Relaxed surfaces of CuBiF8 (P-1)

Miller indices refer to the conventional cell with roughly a = 5.1 Å, b = 5.1 Å, c = 11.2 Å, alpha = 76.3°, beta = 90.3°, gamma = 91.0°. A slab's termination, or an adsorbate's site, needn't be the most stable one. Unless it was free, the lattice is the bulk crystal's, which may come from another functional.

A (001) slab (2 Bi, 2 Cu and 16 F atoms), relaxed in r2SCAN+rVV10:
20
Lattice="5.0311 0 0 -0.0614 5.0753 0 0 0 23.7611" pbc="T T F"
F 2.922 0.07 7.228
F 4.611 2.547 7.218
Bi 3.761 1.317 8.487
F 0.331 0.215 8.791
F 2.167 2.435 8.764
F 3.002 0.086 10.067
F 4.516 2.545 10.067
F 1.531 1.702 11.55
F 0.896 4.237 11.472
Cu 2.504 0.138 11.881
Cu 4.989 2.675 11.881
F 3.416 3.649 12.212
F 4.051 1.113 12.289
F 2.006 0.189 13.694
F 0.431 2.806 13.694
F 4.677 0.061 14.97
F 2.779 2.915 14.998
Bi 1.185 4.033 15.274
F 2.086 0.206 16.533
F 0.335 2.803 16.543

A (001) slab (4 Bi, 4 Cu and 32 F atoms), relaxed in r2SCAN+rVV10 with the first 26 atoms held:
40
Lattice="5.0311 0 0 -0.0614 5.0753 0 0 0 34.6137" pbc="T T F"
F 0.908 4.226 11.456
F 1.525 1.697 11.603
Cu 2.504 0.138 11.881
Cu 4.989 2.675 11.881
F 3.422 3.653 12.159
F 4.038 1.124 12.305
F 2.024 0.129 13.697
F 0.392 2.858 13.697
F 4.731 0.084 15.009
F 2.731 2.872 14.989
Bi 1.189 4.02 15.294
F 2.157 0.147 16.531
F 0.293 2.808 16.529
F 4.673 0.143 18.085
F 2.809 2.803 18.083
Bi 3.715 4.006 19.32
F 2.234 0.078 19.625
F 0.234 2.866 19.605
F 4.574 0.092 20.916
F 2.941 2.821 20.917
F 0.927 1.826 22.308
F 1.482 4.373 22.455
Cu 5.008 0.275 22.733
Cu 2.462 2.813 22.733
F 3.441 1.253 23.011
F 3.996 3.799 23.158
F 2.907 0.088 7.218
F 4.612 2.558 7.214
Bi 3.762 1.324 8.478
F 0.323 0.207 8.769
F 2.178 2.453 8.772
F 2.993 0.11 10.065
F 4.546 2.525 10.061
F 1.972 2.84 24.549
F 0.419 0.425 24.553
F 2.787 0.498 25.841
F 4.642 2.743 25.845
Bi 1.204 1.627 26.135
F 0.353 0.392 27.399
F 2.058 2.862 27.396
